Relaxed structures: Pm-3m NiAl(110) on Fm-3m Rb2Se(110)

4 cells of NiAl(110) on 1 of Rb2Se(110), with [001] along [1-10]; the film is strained by −1.1% and −1.1% in the plane and +0.7% along its normal. The learned potential PET-MAD placed the film on the substrate, for up to three pairs of terminations. DFT then relaxed up to 6 Å on each side of the interface, with the rest of the substrate held and the rest of the film rigid, and the same atoms of each slab alone.

The interface (24 Al, 24 Ni, 14 Rb and 7 Se atoms), relaxed in r2SCAN+rVV10:
69
Lattice="5.6517 0 0 0 7.9927 0 0 0 44.8" pbc="T T F"
Rb 2.819 1.882 7.228
Rb 2.82 6.105 7.227
Se 5.64 7.99 7.435
Se 2.818 3.995 9.984
Rb 5.649 2.016 10.133
Rb 5.647 5.972 10.138
Se 0 0 12.913
Rb 2.826 1.998 12.913
Rb 2.826 5.994 12.913
Rb 0 1.998 15.739
Se 2.826 3.996 15.739
Rb 0 5.994 15.739
Se 0 0 18.565
Rb 2.826 1.998 18.565
Rb 2.826 5.994 18.565
Rb 5.646 2.039 21.373
Se 2.817 4.001 21.362
Rb 5.641 5.962 21.381
Se 5.638 0.012 24.146
Rb 2.808 2.013 24.22
Rb 2.811 6.007 24.217
Al 5.647 0.015 26.658
Al 5.648 4.012 27.247
Al 2.821 0.016 27.362
Al 2.822 4.012 27.357
Ni 1.381 1.991 27.462
Ni 4.263 1.991 27.463
Ni 1.381 6.033 27.462
Ni 4.263 6.033 27.463
Ni 1.379 0.016 29.39
Ni 4.266 0.016 29.389
Al 2.822 2.005 29.383
Al 5.648 2.016 29.385
Ni 1.405 4.012 29.42
Ni 4.239 4.012 29.42
Al 2.822 6.019 29.383
Al 5.648 6.008 29.385
Al 2.822 0.016 31.404
Al 5.648 0.016 31.427
Ni 1.412 2.012 31.405
Ni 4.232 2.012 31.405
Al 2.822 4.012 31.432
Al 5.648 4.012 31.438
Ni 1.412 6.012 31.405
Ni 4.232 6.012 31.405
Ni 1.41 0.016 33.471
Ni 4.235 0.016 33.471
Al 2.822 2.014 33.462
Al 5.648 2.014 33.462
Ni 1.41 4.012 33.471
Ni 4.235 4.012 33.471
Al 2.822 6.01 33.462
Al 5.648 6.01 33.462
Al 2.821 0.016 35.505
Al 5.647 0.016 35.505
Ni 1.408 2.013 35.452
Ni 4.234 2.013 35.452
Al 2.821 4.012 35.505
Al 5.647 4.012 35.505
Ni 1.408 6.01 35.452
Ni 4.234 6.01 35.452
Ni 1.409 0.018 37.44
Ni 4.235 0.018 37.44
Ni 1.409 4.014 37.44
Ni 4.235 4.014 37.44
Al 2.822 2.017 37.591
Al 5.648 2.017 37.591
Al 2.822 6.014 37.591
Al 5.648 6.014 37.591

The slab of Fm-3m Rb2Se(110) alone (14 Rb and 7 Se atoms), relaxed in r2SCAN+rVV10:
21
Lattice="5.6517 0 0 0 7.9927 0 0 0 30.24" pbc="T T F"
Rb 2.819 1.882 6.612
Rb 2.82 6.105 6.611
Se 5.64 7.99 6.819
Se 2.818 3.995 9.368
Rb 5.649 2.016 9.517
Rb 5.647 5.972 9.522
Se 0 0 12.298
Rb 2.826 1.998 12.298
Rb 2.826 5.994 12.298
Rb 0 1.998 15.123
Se 2.826 3.996 15.123
Rb 0 5.994 15.123
Se 0 0 17.949
Rb 2.826 1.998 17.949
Rb 2.826 5.994 17.949
Rb 0.004 2.015 20.725
Rb 0 5.969 20.72
Se 2.826 3.993 20.881
Se 5.648 7.984 23.424
Rb 2.827 1.869 23.629
Rb 2.826 6.097 23.622

The strained slab of Pm-3m NiAl(110) alone (24 Al and 24 Ni atoms), relaxed in r2SCAN+rVV10:
48
Lattice="5.6517 0 0 0 7.9927 0 0 0 24" pbc="T T F"
Al 2.823 0.017 6.795
Al 5.649 0.017 6.795
Al 2.823 4.013 6.795
Al 5.649 4.013 6.795
Ni 1.41 2.015 7.017
Ni 4.236 2.015 7.017
Ni 1.41 6.011 7.017
Ni 4.236 6.011 7.017
Ni 1.411 0.017 8.944
Ni 4.236 0.017 8.944
Al 2.824 2.015 8.932
Al 5.649 2.015 8.932
Ni 1.411 4.013 8.944
Ni 4.236 4.013 8.944
Al 2.823 6.011 8.932
Al 5.649 6.011 8.932
Al 2.824 0.017 10.972
Al 5.649 0.017 10.972
Ni 1.411 2.015 10.954
Ni 4.236 2.015 10.954
Al 2.824 4.013 10.972
Al 5.649 4.013 10.972
Ni 1.411 6.011 10.954
Ni 4.236 6.011 10.954
Ni 1.411 0.017 13.017
Ni 4.237 0.017 13.017
Al 2.823 2.015 13.009
Al 5.649 2.015 13.009
Ni 1.411 4.013 13.017
Ni 4.237 4.013 13.017
Al 2.823 6.011 13.009
Al 5.649 6.011 13.009
Ni 1.41 2.014 14.999
Ni 4.236 2.014 14.999
Ni 1.41 6.011 14.999
Ni 4.236 6.011 14.999
Al 2.823 0.017 15.051
Al 5.649 0.017 15.051
Al 2.823 4.013 15.051
Al 5.649 4.013 15.051
Ni 1.411 0.019 16.987
Ni 4.237 0.019 16.987
Ni 1.411 4.015 16.987
Ni 4.237 4.015 16.987
Al 2.823 2.018 17.138
Al 5.649 2.018 17.138
Al 2.823 6.015 17.138
Al 5.649 6.015 17.138
